Relaxed structures from a DFT study of an adlayer of SiF on Rh(211)

They can include metastable forms and reference structures, such as a clean host or a free molecule. Learned potentials proposed many of the starting structures, and made any amorphous part.

A slab (FRh72Si), relaxed in rev-vdW-DF2 with the first 36 atoms held:
74
Lattice="10.4379 0 0 -2.0876 10.227 0 0 0 25" pbc="T T F"
Rh 9.394 0.852 6
Rh 7.307 2.557 6
Rh 5.219 4.261 6
Rh 3.131 5.966 6
Rh 1.044 7.67 6
Rh -1.044 9.375 6
Rh 3.479 0 6.778
Rh 1.392 1.704 6.778
Rh -0.696 3.409 6.778
Rh 7.654 5.114 6.778
Rh 5.567 6.818 6.778
Rh 3.479 8.523 6.778
Rh 5.915 0.852 7.556
Rh 3.827 2.557 7.556
Rh 1.74 4.261 7.556
Rh -0.348 5.966 7.556
Rh 8.002 7.67 7.556
Rh 5.915 9.375 7.556
Rh 0 0 8.334
Rh 8.35 1.704 8.334
Rh 6.263 3.409 8.334
Rh 4.175 5.114 8.334
Rh 2.088 6.818 8.334
Rh 0 8.523 8.334
Rh 2.436 0.852 9.112
Rh 0.348 2.557 9.112
Rh 8.698 4.261 9.112
Rh 6.611 5.966 9.112
Rh 4.523 7.67 9.112
Rh 2.436 9.375 9.112
Rh 6.959 0 9.89
Rh 4.871 1.704 9.89
Rh 2.783 3.409 9.89
Rh 0.696 5.114 9.89
Rh -1.392 6.818 9.89
Rh 6.959 8.523 9.89
Rh 9.379 0.84 10.642
Rh 1.035 7.652 10.642
Rh 7.293 2.543 10.655
Rh 5.207 4.246 10.653
Rh 3.121 5.949 10.655
Rh -1.056 9.36 10.651
Rh 1.371 1.676 11.404
Rh 9.722 3.385 11.393
Rh 7.635 5.088 11.402
Rh 5.546 6.794 11.402
Rh 3.459 8.498 11.393
Rh 1.368 10.201 11.404
Rh 5.913 0.847 12.176
Rh 3.825 2.554 12.175
Rh 1.735 4.258 12.176
Rh -0.349 5.967 12.178
Rh 7.998 7.664 12.183
Rh 5.917 9.374 12.178
Rh 8.344 1.699 13.03
Rh 6.259 3.406 13.038
Rh 4.173 5.109 13.038
Rh 2.084 6.811 13.03
Rh 10.425 0.04 13.063
Rh 0.042 8.517 13.063
Rh 2.445 0.864 13.731
Rh 0.338 2.576 13.703
Rh 8.684 4.227 13.692
Rh 6.597 5.949 13.702
Rh 4.492 7.65 13.692
Rh 2.456 9.369 13.703
Rh 4.851 1.668 14.416
Rh 2.752 3.382 14.416
Rh 0.656 5.077 14.418
Rh 9.009 6.756 14.441
Rh 6.905 8.474 14.441
Rh 4.843 10.181 14.418
Si -1.265 9.104 14.958
F -0.839 9.625 16.424

A slab (FRh72Si), relaxed in rev-vdW-DF2 with the first 36 atoms held:
74
Lattice="10.4379 0 0 -2.0876 10.227 0 0 0 25" pbc="T T F"
Rh 9.394 0.852 6
Rh 7.307 2.557 6
Rh 5.219 4.261 6
Rh 3.131 5.966 6
Rh 1.044 7.67 6
Rh -1.044 9.375 6
Rh 3.479 0 6.778
Rh 1.392 1.704 6.778
Rh -0.696 3.409 6.778
Rh 7.654 5.114 6.778
Rh 5.567 6.818 6.778
Rh 3.479 8.523 6.778
Rh 5.915 0.852 7.556
Rh 3.827 2.557 7.556
Rh 1.74 4.261 7.556
Rh -0.348 5.966 7.556
Rh 8.002 7.67 7.556
Rh 5.915 9.375 7.556
Rh 0 0 8.334
Rh 8.35 1.704 8.334
Rh 6.263 3.409 8.334
Rh 4.175 5.114 8.334
Rh 2.088 6.818 8.334
Rh 0 8.523 8.334
Rh 2.436 0.852 9.112
Rh 0.348 2.557 9.112
Rh 8.698 4.261 9.112
Rh 6.611 5.966 9.112
Rh 4.523 7.67 9.112
Rh 2.436 9.375 9.112
Rh 6.959 0 9.89
Rh 4.871 1.704 9.89
Rh 2.783 3.409 9.89
Rh 0.696 5.114 9.89
Rh -1.392 6.818 9.89
Rh 6.959 8.523 9.89
Rh 9.39 0.847 10.649
Rh -1.048 9.37 10.649
Rh 7.295 2.544 10.658
Rh 5.212 4.25 10.658
Rh 3.121 5.957 10.658
Rh 1.034 7.655 10.658
Rh 1.372 1.68 11.393
Rh 9.718 3.387 11.397
Rh 7.625 5.092 11.402
Rh 5.55 6.797 11.408
Rh 3.464 8.49 11.402
Rh 1.375 10.2 11.396
Rh 5.914 0.845 12.174
Rh 3.821 2.546 12.18
Rh 1.73 4.253 12.18
Rh -0.354 5.963 12.174
Rh 7.995 7.676 12.175
Rh 5.921 9.368 12.175
Rh 8.354 1.698 13.04
Rh 6.277 3.386 13.037
Rh 4.137 5.066 13.033
Rh 2.062 6.827 13.038
Rh -0.007 8.525 13.04
Rh 8.344 10.219 13.05
Rh 2.421 0.838 13.694
Rh 0.336 2.539 13.695
Rh 8.702 4.245 13.702
Rh 2.419 9.374 13.702
Rh 6.672 5.942 13.775
Rh 4.487 7.726 13.775
Rh 4.832 1.667 14.417
Rh 2.727 3.341 14.433
Rh 0.668 5.069 14.417
Rh 9.046 6.783 14.421
Rh 6.952 8.514 14.429
Rh 4.837 10.22 14.421
Si 4.78 5.855 15.085
F 4.509 5.524 16.631

A slab (F4Rh72Si4), relaxed in rev-vdW-DF2 with the first 36 atoms held:
80
Lattice="10.4379 0 0 -2.0876 10.227 0 0 0 25" pbc="T T F"
Rh 9.394 0.852 6
Rh 7.307 2.557 6
Rh 5.219 4.261 6
Rh 3.131 5.966 6
Rh 1.044 7.67 6
Rh -1.044 9.375 6
Rh 3.479 0 6.778
Rh 1.392 1.704 6.778
Rh -0.696 3.409 6.778
Rh 7.654 5.114 6.778
Rh 5.567 6.818 6.778
Rh 3.479 8.523 6.778
Rh 5.915 0.852 7.556
Rh 3.827 2.557 7.556
Rh 1.74 4.261 7.556
Rh -0.348 5.966 7.556
Rh 8.002 7.67 7.556
Rh 5.915 9.375 7.556
Rh 0 0 8.334
Rh 8.35 1.704 8.334
Rh 6.263 3.409 8.334
Rh 4.175 5.114 8.334
Rh 2.088 6.818 8.334
Rh 0 8.523 8.334
Rh 2.436 0.852 9.112
Rh 0.348 2.557 9.112
Rh 8.698 4.261 9.112
Rh 6.611 5.966 9.112
Rh 4.523 7.67 9.112
Rh 2.436 9.375 9.112
Rh 6.959 0 9.89
Rh 4.871 1.704 9.89
Rh 2.783 3.409 9.89
Rh 0.696 5.114 9.89
Rh -1.392 6.818 9.89
Rh 6.959 8.523 9.89
Rh 9.38 0.833 10.637
Rh 7.292 2.538 10.62
Rh 5.202 4.244 10.637
Rh 3.118 5.946 10.637
Rh 1.029 7.652 10.62
Rh -1.06 9.357 10.637
Rh 1.369 1.676 11.429
Rh 9.724 3.382 11.409
Rh 7.631 5.09 11.409
Rh 5.544 6.79 11.428
Rh 3.461 8.495 11.409
Rh 1.368 10.204 11.409
Rh 5.914 0.851 12.174
Rh 3.826 2.559 12.184
Rh 1.742 4.26 12.184
Rh -0.349 5.964 12.174
Rh 8.001 7.673 12.184
Rh 5.918 9.374 12.184
Rh 8.336 1.728 13.024
Rh 6.289 3.4 13.025
Rh 2.073 6.842 13.024
Rh 0.026 8.513 13.024
Rh 0.032 0.039 13.101
Rh 4.207 5.152 13.101
Rh 8.675 4.232 13.705
Rh 2.412 9.346 13.704
Rh 2.463 0.852 13.751
Rh 0.342 2.584 13.751
Rh 6.639 5.966 13.75
Rh 4.518 7.698 13.75
Rh 4.852 1.633 14.443
Rh 0.629 5.081 14.443
Rh 9.028 6.747 14.443
Rh 4.805 10.195 14.443
Rh 2.78 3.404 14.521
Rh 6.955 8.518 14.521
Si 9.069 0.671 14.991
Si 5.105 3.906 14.992
Si 2.805 5.784 14.991
Si -1.155 9.019 14.991
F 9.501 1.268 16.421
F 5.604 4.449 16.421
F 3.238 6.382 16.42
F -0.657 9.562 16.42

A slab (F4Rh72Si4), relaxed in rev-vdW-DF2 with the first 36 atoms held:
80
Lattice="10.4379 0 0 -2.0876 10.227 0 0 0 25" pbc="T T F"
Rh 9.394 0.852 6
Rh 7.307 2.557 6
Rh 5.219 4.261 6
Rh 3.131 5.966 6
Rh 1.044 7.67 6
Rh -1.044 9.375 6
Rh 3.479 0 6.778
Rh 1.392 1.704 6.778
Rh -0.696 3.409 6.778
Rh 7.654 5.114 6.778
Rh 5.567 6.818 6.778
Rh 3.479 8.523 6.778
Rh 5.915 0.852 7.556
Rh 3.827 2.557 7.556
Rh 1.74 4.261 7.556
Rh -0.348 5.966 7.556
Rh 8.002 7.67 7.556
Rh 5.915 9.375 7.556
Rh 0 0 8.334
Rh 8.35 1.704 8.334
Rh 6.263 3.409 8.334
Rh 4.175 5.114 8.334
Rh 2.088 6.818 8.334
Rh 0 8.523 8.334
Rh 2.436 0.852 9.112
Rh 0.348 2.557 9.112
Rh 8.698 4.261 9.112
Rh 6.611 5.966 9.112
Rh 4.523 7.67 9.112
Rh 2.436 9.375 9.112
Rh 6.959 0 9.89
Rh 4.871 1.704 9.89
Rh 2.783 3.409 9.89
Rh 0.696 5.114 9.89
Rh -1.392 6.818 9.89
Rh 6.959 8.523 9.89
Rh 9.376 0.839 10.622
Rh 7.295 2.543 10.64
Rh 5.21 4.241 10.622
Rh 3.119 5.947 10.636
Rh 1.027 7.65 10.639
Rh -1.06 9.359 10.636
Rh 1.374 1.681 11.409
Rh 9.722 3.391 11.42
Rh 7.641 5.091 11.42
Rh 5.547 6.796 11.409
Rh 3.457 8.495 11.418
Rh 1.369 10.2 11.418
Rh 5.916 0.854 12.174
Rh 3.837 2.56 12.172
Rh 1.738 4.26 12.185
Rh -0.345 5.97 12.198
Rh 8.001 7.668 12.185
Rh 5.915 9.385 12.172
Rh 10.415 0.034 13.016
Rh 8.387 1.71 13.042
Rh 6.261 3.446 13.042
Rh 4.213 5.098 13.016
Rh 2.116 6.848 13.085
Rh 0.024 8.556 13.085
Rh 2.418 0.848 13.735
Rh 0.353 2.556 13.721
Rh 8.694 4.257 13.748
Rh 6.609 5.971 13.721
Rh 4.523 7.652 13.735
Rh 2.471 9.419 13.753
Rh 4.845 1.688 14.445
Rh 2.764 3.333 14.434
Rh 6.888 8.488 14.434
Rh 4.86 10.199 14.445
Rh 0.71 5.077 14.528
Rh 9.008 6.824 14.528
Si 7.115 2.322 14.965
Si 3.055 5.59 14.989
Si 0.805 7.378 15.017
Si -1.396 9.225 14.989
F 7.533 2.834 16.433
F 3.568 6.117 16.42
F 1.324 8.014 16.399
F -0.983 9.833 16.419

A slab (F4Rh72Si4), relaxed in rev-vdW-DF2 with the first 36 atoms held:
80
Lattice="10.4379 0 0 -2.0876 10.227 0 0 0 25" pbc="T T F"
Rh 9.394 0.852 6
Rh 7.307 2.557 6
Rh 5.219 4.261 6
Rh 3.131 5.966 6
Rh 1.044 7.67 6
Rh -1.044 9.375 6
Rh 3.479 0 6.778
Rh 1.392 1.704 6.778
Rh -0.696 3.409 6.778
Rh 7.654 5.114 6.778
Rh 5.567 6.818 6.778
Rh 3.479 8.523 6.778
Rh 5.915 0.852 7.556
Rh 3.827 2.557 7.556
Rh 1.74 4.261 7.556
Rh -0.348 5.966 7.556
Rh 8.002 7.67 7.556
Rh 5.915 9.375 7.556
Rh 0 0 8.334
Rh 8.35 1.704 8.334
Rh 6.263 3.409 8.334
Rh 4.175 5.114 8.334
Rh 2.088 6.818 8.334
Rh 0 8.523 8.334
Rh 2.436 0.852 9.112
Rh 0.348 2.557 9.112
Rh 8.698 4.261 9.112
Rh 6.611 5.966 9.112
Rh 4.523 7.67 9.112
Rh 2.436 9.375 9.112
Rh 6.959 0 9.89
Rh 4.871 1.704 9.89
Rh 2.783 3.409 9.89
Rh 0.696 5.114 9.89
Rh -1.392 6.818 9.89
Rh 6.959 8.523 9.89
Rh 9.383 0.835 10.647
Rh 7.29 2.54 10.63
Rh 5.211 4.252 10.646
Rh 3.118 5.946 10.63
Rh 1.029 7.656 10.647
Rh -1.054 9.362 10.633
Rh 1.371 1.687 11.408
Rh 9.713 3.383 11.417
Rh 7.629 5.102 11.438
Rh 5.561 6.791 11.438
Rh 3.46 8.489 11.417
Rh 1.378 10.203 11.407
Rh 5.92 0.85 12.179
Rh 3.822 2.55 12.177
Rh 1.737 4.266 12.179
Rh -0.361 5.956 12.174
Rh 8.006 7.675 12.19
Rh 5.908 9.36 12.174
Rh 8.339 1.722 13.041
Rh 6.299 3.382 13.027
Rh 4.141 5.144 13.027
Rh 2.107 6.81 13.041
Rh -0.017 8.557 13.048
Rh -2.05 10.217 13.048
Rh 2.453 0.873 13.722
Rh 0.338 2.531 13.734
Rh 8.728 4.251 13.726
Rh 4.507 7.697 13.726
Rh 2.413 9.359 13.734
Rh 6.517 5.851 13.918
Rh 4.85 1.683 14.436
Rh 2.766 3.384 14.436
Rh 0.691 5.06 14.445
Rh 4.82 10.211 14.445
Rh -1.379 6.772 14.483
Rh 6.911 8.526 14.483
Si 9.189 0.621 14.982
Si 5.064 4.071 14.989
Si 0.858 7.423 14.982
Si 7.264 6.766 15.915
F 9.6 1.186 16.432
F 1.33 7.939 16.432
F 5.258 4.309 16.576
F 7.027 6.475 17.462

A slab (F4Rh72Si4), relaxed in rev-vdW-DF2 with the first 36 atoms held:
80
Lattice="10.4379 0 0 -2.0876 10.227 0 0 0 25" pbc="T T F"
Rh 9.394 0.852 6
Rh 7.307 2.557 6
Rh 5.219 4.261 6
Rh 3.131 5.966 6
Rh 1.044 7.67 6
Rh -1.044 9.375 6
Rh 3.479 0 6.778
Rh 1.392 1.704 6.778
Rh -0.696 3.409 6.778
Rh 7.654 5.114 6.778
Rh 5.567 6.818 6.778
Rh 3.479 8.523 6.778
Rh 5.915 0.852 7.556
Rh 3.827 2.557 7.556
Rh 1.74 4.261 7.556
Rh -0.348 5.966 7.556
Rh 8.002 7.67 7.556
Rh 5.915 9.375 7.556
Rh 0 0 8.334
Rh 8.35 1.704 8.334
Rh 6.263 3.409 8.334
Rh 4.175 5.114 8.334
Rh 2.088 6.818 8.334
Rh 0 8.523 8.334
Rh 2.436 0.852 9.112
Rh 0.348 2.557 9.112
Rh 8.698 4.261 9.112
Rh 6.611 5.966 9.112
Rh 4.523 7.67 9.112
Rh 2.436 9.375 9.112
Rh 6.959 0 9.89
Rh 4.871 1.704 9.89
Rh 2.783 3.409 9.89
Rh 0.696 5.114 9.89
Rh -1.392 6.818 9.89
Rh 6.959 8.523 9.89
Rh 9.377 0.837 10.633
Rh 7.287 2.546 10.628
Rh 5.213 4.24 10.628
Rh 3.119 5.946 10.633
Rh 1.028 7.646 10.637
Rh -1.064 9.355 10.637
Rh 1.367 1.676 11.421
Rh 9.724 3.385 11.416
Rh 7.639 5.095 11.413
Rh 5.547 6.796 11.416
Rh 3.456 8.493 11.421
Rh 1.365 10.194 11.404
Rh 5.913 0.858 12.164
Rh 3.833 2.556 12.164
Rh 1.739 4.258 12.177
Rh -0.349 5.961 12.197
Rh 7.998 7.668 12.197
Rh 5.912 9.373 12.177
Rh 8.325 1.743 13.02
Rh 6.266 3.412 13.016
Rh 4.219 5.096 13.02
Rh 0.016 0.041 13.085
Rh 2.125 6.842 13.084
Rh 0.017 8.543 13.074
Rh 2.472 0.857 13.735
Rh 0.332 2.571 13.748
Rh 8.675 4.252 13.712
Rh 6.606 5.941 13.712
Rh 4.54 7.657 13.748
Rh 2.433 9.411 13.735
Rh 4.862 1.694 14.415
Rh 2.759 3.329 14.422
Rh 4.798 10.187 14.422
Rh 0.715 5.064 14.524
Rh 9.017 6.782 14.534
Rh 6.906 8.531 14.525
Si 9.03 0.71 14.989
Si 3.066 5.58 14.989
Si 0.828 7.35 15.013
Si -1.314 9.099 15.013
F 9.429 1.31 16.427
F 3.573 6.091 16.427
F 1.363 7.971 16.397
F -0.812 9.747 16.397

A slab (F6Rh72Si6), relaxed in rev-vdW-DF2 with the first 36 atoms held:
84
Lattice="10.4379 0 0 -2.0876 10.227 0 0 0 25" pbc="T T F"
Rh 9.394 0.852 6
Rh 7.307 2.557 6
Rh 5.219 4.261 6
Rh 3.131 5.966 6
Rh 1.044 7.67 6
Rh -1.044 9.375 6
Rh 3.479 0 6.778
Rh 1.392 1.704 6.778
Rh -0.696 3.409 6.778
Rh 7.654 5.114 6.778
Rh 5.567 6.818 6.778
Rh 3.479 8.523 6.778
Rh 5.915 0.852 7.556
Rh 3.827 2.557 7.556
Rh 1.74 4.261 7.556
Rh -0.348 5.966 7.556
Rh 8.002 7.67 7.556
Rh 5.915 9.375 7.556
Rh 0 0 8.334
Rh 8.35 1.704 8.334
Rh 6.263 3.409 8.334
Rh 4.175 5.114 8.334
Rh 2.088 6.818 8.334
Rh 0 8.523 8.334
Rh 2.436 0.852 9.112
Rh 0.348 2.557 9.112
Rh 8.698 4.261 9.112
Rh 6.611 5.966 9.112
Rh 4.523 7.67 9.112
Rh 2.436 9.375 9.112
Rh 6.959 0 9.89
Rh 4.871 1.704 9.89
Rh 2.783 3.409 9.89
Rh 0.696 5.114 9.89
Rh -1.392 6.818 9.89
Rh 6.959 8.523 9.89
Rh 9.376 0.829 10.632
Rh 7.287 2.539 10.63
Rh 5.207 4.256 10.623
Rh 3.117 5.95 10.612
Rh 1.033 7.651 10.629
Rh -1.051 9.359 10.634
Rh 1.373 1.682 11.412
Rh 9.706 3.382 11.426
Rh 7.63 5.104 11.448
Rh 5.564 6.798 11.439
Rh 3.467 8.495 11.428
Rh 1.38 10.208 11.421
Rh 5.917 0.848 12.193
Rh 3.829 2.56 12.164
Rh 1.736 4.268 12.161
Rh -0.359 5.965 12.178
Rh 8.003 7.659 12.195
Rh 5.916 9.357 12.203
Rh 6.28 3.422 13.022
Rh 4.141 5.146 12.99
Rh 2.119 6.815 13.014
Rh 0.027 0.018 13.063
Rh 8.37 1.724 13.068
Rh 0.051 8.545 13.064
Rh 0.357 2.551 13.738
Rh 4.505 7.678 13.724
Rh 2.454 0.879 13.754
Rh 8.731 4.262 13.757
Rh 2.453 9.38 13.754
Rh 6.499 5.854 13.945
Rh 2.741 3.388 14.408
Rh 0.699 5.033 14.431
Rh 4.829 1.754 14.506
Rh 4.829 10.224 14.546
Rh -1.327 6.776 14.583
Rh 6.95 8.499 14.592
Si 9.153 0.578 15.024
Si 7.04 2.325 15.002
Si 4.9 4.221 15.024
Si 1.014 7.283 15.011
Si -1.194 9.106 14.975
Si 7.249 6.633 15.951
F 9.687 1.238 16.39
F 7.502 2.99 16.396
F 1.557 7.816 16.426
F -0.694 9.676 16.392
F 4.962 4.556 16.603
F 7.045 6.345 17.499

A slab (F6Rh72Si6), relaxed in rev-vdW-DF2 with the first 36 atoms held:
84
Lattice="10.4379 0 0 -2.0876 10.227 0 0 0 25" pbc="T T F"
Rh 9.394 0.852 6
Rh 7.307 2.557 6
Rh 5.219 4.261 6
Rh 3.131 5.966 6
Rh 1.044 7.67 6
Rh -1.044 9.375 6
Rh 3.479 0 6.778
Rh 1.392 1.704 6.778
Rh -0.696 3.409 6.778
Rh 7.654 5.114 6.778
Rh 5.567 6.818 6.778
Rh 3.479 8.523 6.778
Rh 5.915 0.852 7.556
Rh 3.827 2.557 7.556
Rh 1.74 4.261 7.556
Rh -0.348 5.966 7.556
Rh 8.002 7.67 7.556
Rh 5.915 9.375 7.556
Rh 0 0 8.334
Rh 8.35 1.704 8.334
Rh 6.263 3.409 8.334
Rh 4.175 5.114 8.334
Rh 2.088 6.818 8.334
Rh 0 8.523 8.334
Rh 2.436 0.852 9.112
Rh 0.348 2.557 9.112
Rh 8.698 4.261 9.112
Rh 6.611 5.966 9.112
Rh 4.523 7.67 9.112
Rh 2.436 9.375 9.112
Rh 6.959 0 9.89
Rh 4.871 1.704 9.89
Rh 2.783 3.409 9.89
Rh 0.696 5.114 9.89
Rh -1.392 6.818 9.89
Rh 6.959 8.523 9.89
Rh 9.377 0.832 10.626
Rh 7.289 2.536 10.626
Rh 5.201 4.241 10.626
Rh 3.114 5.945 10.626
Rh 1.026 7.65 10.626
Rh -1.062 9.354 10.626
Rh 1.372 1.681 11.422
Rh 9.722 3.386 11.422
Rh 7.634 5.09 11.422
Rh 5.547 6.795 11.422
Rh 3.459 8.499 11.422
Rh 1.371 10.204 11.422
Rh 5.916 0.855 12.18
Rh 3.829 2.559 12.18
Rh 1.741 4.264 12.18
Rh -0.346 5.968 12.18
Rh 8.004 7.673 12.18
Rh 5.917 9.377 12.18
Rh 0.027 0.038 13.058
Rh 8.377 1.743 13.059
Rh 6.29 3.447 13.059
Rh 4.202 5.152 13.058
Rh 2.115 6.856 13.059
Rh 0.027 8.56 13.059
Rh 2.446 0.869 13.744
Rh 0.359 2.573 13.744
Rh 8.709 4.278 13.744
Rh 6.621 5.982 13.744
Rh 4.534 7.687 13.744
Rh 2.447 9.392 13.743
Rh 4.843 1.674 14.519
Rh 2.756 3.378 14.519
Rh 0.668 5.083 14.52
Rh 9.018 6.788 14.519
Rh 6.931 8.492 14.519
Rh 4.843 10.196 14.519
Si 9.159 0.568 14.999
Si 7.072 2.272 14.999
Si 4.984 3.977 14.999
Si 2.897 5.681 14.999
Si 0.809 7.385 15
Si -1.278 9.091 14.999
F 9.676 1.2 16.383
F 7.587 2.905 16.383
F 5.5 4.61 16.383
F 3.413 6.313 16.383
F 1.325 8.019 16.382
F -0.763 9.723 16.383

A slab (F6Rh72Si6), relaxed in rev-vdW-DF2 with the first 36 atoms held:
84
Lattice="10.4379 0 0 -2.0876 10.227 0 0 0 25" pbc="T T F"
Rh 9.394 0.852 6
Rh 7.307 2.557 6
Rh 5.219 4.261 6
Rh 3.131 5.966 6
Rh 1.044 7.67 6
Rh -1.044 9.375 6
Rh 3.479 0 6.778
Rh 1.392 1.704 6.778
Rh -0.696 3.409 6.778
Rh 7.654 5.114 6.778
Rh 5.567 6.818 6.778
Rh 3.479 8.523 6.778
Rh 5.915 0.852 7.556
Rh 3.827 2.557 7.556
Rh 1.74 4.261 7.556
Rh -0.348 5.966 7.556
Rh 8.002 7.67 7.556
Rh 5.915 9.375 7.556
Rh 0 0 8.334
Rh 8.35 1.704 8.334
Rh 6.263 3.409 8.334
Rh 4.175 5.114 8.334
Rh 2.088 6.818 8.334
Rh 0 8.523 8.334
Rh 2.436 0.852 9.112
Rh 0.348 2.557 9.112
Rh 8.698 4.261 9.112
Rh 6.611 5.966 9.112
Rh 4.523 7.67 9.112
Rh 2.436 9.375 9.112
Rh 6.959 0 9.89
Rh 4.871 1.704 9.89
Rh 2.783 3.409 9.89
Rh 0.696 5.114 9.89
Rh -1.392 6.818 9.89
Rh 6.959 8.523 9.89
Rh 9.383 0.838 10.625
Rh 7.287 2.539 10.631
Rh 5.2 4.249 10.631
Rh 3.123 5.956 10.616
Rh 1.035 7.649 10.631
Rh -1.057 9.352 10.631
Rh 1.364 1.691 11.447
Rh 9.734 3.379 11.447
Rh 7.636 5.079 11.434
Rh 5.559 6.802 11.417
Rh 3.465 8.511 11.416
Rh 1.362 10.202 11.434
Rh 5.904 0.858 12.192
Rh 3.816 2.556 12.169
Rh 1.74 4.262 12.167
Rh -0.347 5.955 12.169
Rh 8.01 7.66 12.192
Rh 5.915 9.374 12.189
Rh 8.339 1.732 13.023
Rh 4.158 5.157 13.02
Rh 2.134 6.809 13.022
Rh -2.059 10.222 13.023
Rh 6.258 3.462 13.076
Rh 0.053 8.528 13.076
Rh 4.526 7.674 13.723
Rh 2.461 0.843 13.751
Rh 8.684 4.284 13.752
Rh 6.601 5.993 13.755
Rh 2.464 9.371 13.755
Rh 0.237 2.42 13.989
Rh 4.838 1.702 14.521
Rh 2.74 3.355 14.455
Rh 0.651 5.06 14.456
Rh 9.05 6.786 14.521
Rh 6.954 8.53 14.513
Rh 4.878 10.224 14.513
Si 7.043 2.318 15.002
Si 4.852 4.123 15.006
Si 0.982 7.282 15.007
Si -1.224 9.069 15.001
Si 9.236 0.659 15.061
Si 0.999 3.355 15.96
F 7.545 2.96 16.39
F 5.284 4.744 16.423
F 1.505 7.83 16.423
F -0.699 9.69 16.391
F 9.446 0.913 16.644
F 0.803 3.114 17.518

A slab (F6Rh72Si6), relaxed in rev-vdW-DF2 with the first 36 atoms held:
84
Lattice="10.4379 0 0 -2.0876 10.227 0 0 0 25" pbc="T T F"
Rh 9.394 0.852 6
Rh 7.307 2.557 6
Rh 5.219 4.261 6
Rh 3.131 5.966 6
Rh 1.044 7.67 6
Rh -1.044 9.375 6
Rh 3.479 0 6.778
Rh 1.392 1.704 6.778
Rh -0.696 3.409 6.778
Rh 7.654 5.114 6.778
Rh 5.567 6.818 6.778
Rh 3.479 8.523 6.778
Rh 5.915 0.852 7.556
Rh 3.827 2.557 7.556
Rh 1.74 4.261 7.556
Rh -0.348 5.966 7.556
Rh 8.002 7.67 7.556
Rh 5.915 9.375 7.556
Rh 0 0 8.334
Rh 8.35 1.704 8.334
Rh 6.263 3.409 8.334
Rh 4.175 5.114 8.334
Rh 2.088 6.818 8.334
Rh 0 8.523 8.334
Rh 2.436 0.852 9.112
Rh 0.348 2.557 9.112
Rh 8.698 4.261 9.112
Rh 6.611 5.966 9.112
Rh 4.523 7.67 9.112
Rh 2.436 9.375 9.112
Rh 6.959 0 9.89
Rh 4.871 1.704 9.89
Rh 2.783 3.409 9.89
Rh 0.696 5.114 9.89
Rh -1.392 6.818 9.89
Rh 6.959 8.523 9.89
Rh 9.373 0.835 10.632
Rh 7.29 2.543 10.631
Rh 5.21 4.251 10.612
Rh 3.121 5.947 10.631
Rh 1.031 7.646 10.632
Rh -1.057 9.359 10.634
Rh 1.374 1.686 11.412
Rh 9.712 3.387 11.436
Rh 7.647 5.101 11.425
Rh 5.555 6.809 11.425
Rh 3.463 8.489 11.436
Rh 1.377 10.207 11.412
Rh 5.919 0.85 12.178
Rh 3.834 2.566 12.154
Rh 1.736 4.266 12.178
Rh -0.355 5.966 12.205
Rh 7.998 7.666 12.198
Rh 5.916 9.369 12.205
Rh 6.248 3.436 13.007
Rh 4.204 5.104 13.007
Rh 0.008 0.039 13.051
Rh 8.364 1.749 13.08
Rh 2.127 6.841 13.079
Rh 0.035 8.539 13.051
Rh 2.423 0.838 13.741
Rh 0.37 2.576 13.754
Rh 8.707 4.269 13.752
Rh 6.564 5.909 13.759
Rh 4.528 7.681 13.752
Rh 2.449 9.401 13.754
Rh 4.793 1.675 14.422
Rh 2.77 3.328 14.422
Rh 6.905 0.033 14.536
Rh 0.738 5.069 14.536
Rh -1.364 6.798 14.601
Rh 6.933 8.546 14.602
Si 9.125 0.639 15.032
Si 6.932 2.428 14.994
Si 3.08 5.574 14.994
Si 0.888 7.365 15.031
Si -1.23 9.148 14.972
Si 7.126 6.597 15.861
F 9.631 1.311 16.401
F 7.32 3.057 16.422
F 3.618 6.08 16.422
F 1.445 7.994 16.402
F -0.751 9.734 16.391
F 6.772 6.163 17.35

A slab (F8Rh72Si8), relaxed in rev-vdW-DF2 with the first 36 atoms held:
88
Lattice="10.4379 0 0 -2.0876 10.227 0 0 0 25" pbc="T T F"
Rh 9.394 0.852 6
Rh 7.307 2.557 6
Rh 5.219 4.261 6
Rh 3.131 5.966 6
Rh 1.044 7.67 6
Rh -1.044 9.375 6
Rh 3.479 0 6.778
Rh 1.392 1.704 6.778
Rh -0.696 3.409 6.778
Rh 7.654 5.114 6.778
Rh 5.567 6.818 6.778
Rh 3.479 8.523 6.778
Rh 5.915 0.852 7.556
Rh 3.827 2.557 7.556
Rh 1.74 4.261 7.556
Rh -0.348 5.966 7.556
Rh 8.002 7.67 7.556
Rh 5.915 9.375 7.556
Rh 0 0 8.334
Rh 8.35 1.704 8.334
Rh 6.263 3.409 8.334
Rh 4.175 5.114 8.334
Rh 2.088 6.818 8.334
Rh 0 8.523 8.334
Rh 2.436 0.852 9.112
Rh 0.348 2.557 9.112
Rh 8.698 4.261 9.112
Rh 6.611 5.966 9.112
Rh 4.523 7.67 9.112
Rh 2.436 9.375 9.112
Rh 6.959 0 9.89
Rh 4.871 1.704 9.89
Rh 2.783 3.409 9.89
Rh 0.696 5.114 9.89
Rh -1.392 6.818 9.89
Rh 6.959 8.523 9.89
Rh 9.38 0.835 10.641
Rh 7.295 2.549 10.629
Rh 5.207 4.261 10.617
Rh 3.123 5.956 10.608
Rh 1.047 7.659 10.616
Rh -1.049 9.362 10.628
Rh 1.381 1.675 11.433
Rh 9.715 3.393 11.434
Rh 7.644 5.118 11.436
Rh 5.566 6.801 11.444
Rh 3.463 8.518 11.444
Rh 1.399 10.217 11.435
Rh 5.91 0.833 12.211
Rh 3.833 2.543 12.166
Rh 1.743 4.264 12.156
Rh -0.361 5.968 12.166
Rh 7.985 7.661 12.21
Rh 5.897 9.353 12.214
Rh 6.293 3.432 12.965
Rh 4.143 5.116 12.984
Rh 2.096 6.787 12.984
Rh 0.017 8.558 12.961
Rh 0.006 0.004 13.076
Rh 8.354 1.71 13.077
Rh 4.476 7.612 13.734
Rh 2.445 0.877 13.788
Rh 0.35 2.559 13.761
Rh 8.721 4.275 13.791
Rh 6.506 5.835 13.969
Rh 2.328 9.245 13.971
Rh 2.72 3.403 14.407
Rh 0.706 5.048 14.407
Rh 4.851 1.876 14.561
Rh -1.212 6.832 14.56
Rh 6.905 0.028 14.742
Rh 7.002 8.473 14.742
Si 9.213 0.627 15.009
Si 7.11 2.467 14.983
Si -1.088 9.164 14.982
Si 4.868 4.291 15.077
Si 1.149 7.329 15.081
Si 4.818 0.097 15.947
Si 7.49 6.438 15.944
Si 4.992 8.236 15.867
F 9.729 1.259 16.396
F 7.509 3.041 16.437
F -0.601 9.67 16.434
F 4.86 4.708 16.636
F 1.565 7.396 16.639
F 4.579 7.726 17.317
F 7.298 6.078 17.479
F 2.419 10.061 17.482
